Relaxed structures: P42/nmc ZrO2(001) on R-3c TeO3(01-12)

2 cells of ZrO2(001) on 1 of TeO3(01-12), with [1-10] along [2-1-10]; the film is strained by +1.9% and −4.0% in the plane and +1.0% along its normal. The learned potential PET-MAD placed the film on the substrate, for up to three pairs of terminations. DFT then relaxed up to 6 Å on each side of the interface, with the rest of the substrate held and the rest of the film rigid, and the same atoms of each slab alone.

The interface (64 O, 12 Te and 14 Zr atoms), relaxed in r2SCAN+rVV10:
90
Lattice="4.883 0 0 0 5.1811 0 0 0 53.76" pbc="T T F"
O 1.808 4.127 7.079
O 3.468 2.418 8.25
O 4.136 5.045 8.352
Te 2.454 4.055 8.754
Te 4.869 1.45 9.102
O 1.648 0.573 9.388
O 0.911 3.06 9.483
O 3.135 3.898 10.62
O 4.087 1.294 10.787
O 0.856 4.711 11.945
O 1.568 2.102 11.962
Te 0.004 1.151 12.535
Te 2.444 3.747 12.456
O 3.319 0.186 13.01
O 4.005 2.777 13.01
O 0.686 1.013 14.286
O 1.755 3.604 14.286
O 3.319 1.84 15.561
O 4.005 4.431 15.561
Te 0 0.869 16.059
Te 2.442 3.459 16.059
O 0.877 2.487 16.558
O 1.564 5.078 16.558
O 4.196 0.724 17.834
O 3.128 3.314 17.834
O 1.564 1.551 19.109
O 0.877 4.141 19.109
Te 0 0.579 19.607
Te 2.442 3.17 19.607
O 4.005 2.198 20.106
O 3.319 4.788 20.106
O 0.686 0.434 21.381
O 1.755 3.025 21.381
O 3.319 1.261 22.657
O 4.005 3.852 22.657
Te 4.882 0.291 23.158
Te 2.442 2.881 23.17
O 0.863 1.921 23.659
O 1.574 4.516 23.655
O 4.168 0.154 24.943
O 3.142 2.748 24.958
O 1.591 0.934 26.13
O 0.869 3.525 26.082
Te 2.394 2.545 26.723
Te 0.033 5.114 26.683
O 4.03 1.59 27.255
O 3.343 4.134 27.299
O 0.731 5.063 28.41
O 1.661 2.559 28.469
O 3.184 0.667 29.588
Zr 0.078 1.503 29.67
Zr 2.261 4.189 29.919
O 3.955 3.138 30.236
O 0.72 0.099 31.017
O 1.263 2.587 31.276
O 2.985 4.735 31.872
Zr 4.64 3.694 32.311
Zr 1.934 1.079 32.654
O 3.428 2.381 33.296
O 0.566 5.045 33.629
O 0.905 2.459 34.085
O 2.978 0.12 34.299
Zr 4.305 1.346 35.183
Zr 1.864 3.937 35.183
O 0.647 0.054 36.222
O 3.088 2.645 36.222
O 3.089 0.054 36.771
O 0.647 2.645 36.771
Zr 1.863 1.347 37.81
Zr 4.305 3.937 37.81
O 0.645 0.05 38.85
O 3.087 2.64 38.85
O 3.086 0.05 39.397
O 0.645 2.641 39.397
Zr 4.305 1.346 40.437
Zr 1.864 3.937 40.437
O 0.652 0.06 41.45
O 3.094 2.65 41.45
O 3.093 0.057 42.067
O 0.651 2.647 42.067
Zr 1.86 1.343 43.077
Zr 4.301 3.933 43.077
O 0.653 0.037 44.058
O 3.094 2.627 44.058
O 3.095 0.034 44.789
O 0.654 2.624 44.789
Zr 4.314 1.331 45.74
Zr 1.872 3.922 45.74
O 0.653 0.039 46.701
O 3.095 2.63 46.701

The strained slab of P42/nmc ZrO2(001) alone (28 O and 14 Zr atoms), relaxed in r2SCAN+rVV10:
42
Lattice="4.883 0 0 0 5.1811 0 0 0 32" pbc="T T F"
O 3.104 0.107 7.116
O 0.664 2.698 7.116
Zr 4.328 1.403 8.068
Zr 1.886 3.993 8.07
O 0.661 0.105 9.02
O 3.105 2.694 9.02
O 3.099 0.091 9.751
O 0.66 2.685 9.751
Zr 1.853 1.362 10.736
Zr 4.295 3.953 10.735
O 0.638 0.067 11.745
O 3.08 2.657 11.745
O 3.078 0.065 12.355
O 0.637 2.655 12.355
Zr 4.295 1.362 13.373
Zr 1.854 3.952 13.373
O 0.637 0.07 14.413
O 3.079 2.66 14.413
O 3.079 0.07 14.961
O 0.637 2.66 14.961
Zr 1.854 1.362 16.001
Zr 4.295 3.953 16.001
O 0.635 0.065 17.041
O 3.077 2.656 17.041
O 3.076 0.066 17.588
O 0.635 2.657 17.588
Zr 4.295 1.362 18.627
Zr 1.854 3.952 18.627
O 0.642 0.075 19.64
O 3.084 2.666 19.64
O 3.083 0.072 20.258
O 0.642 2.663 20.258
Zr 1.85 1.358 21.268
Zr 4.292 3.949 21.268
O 0.643 0.052 22.248
O 3.084 2.643 22.248
O 3.086 0.049 22.98
O 0.644 2.64 22.98
Zr 4.304 1.347 23.931
Zr 1.862 3.937 23.931
O 0.644 0.055 24.891
O 3.085 2.645 24.891
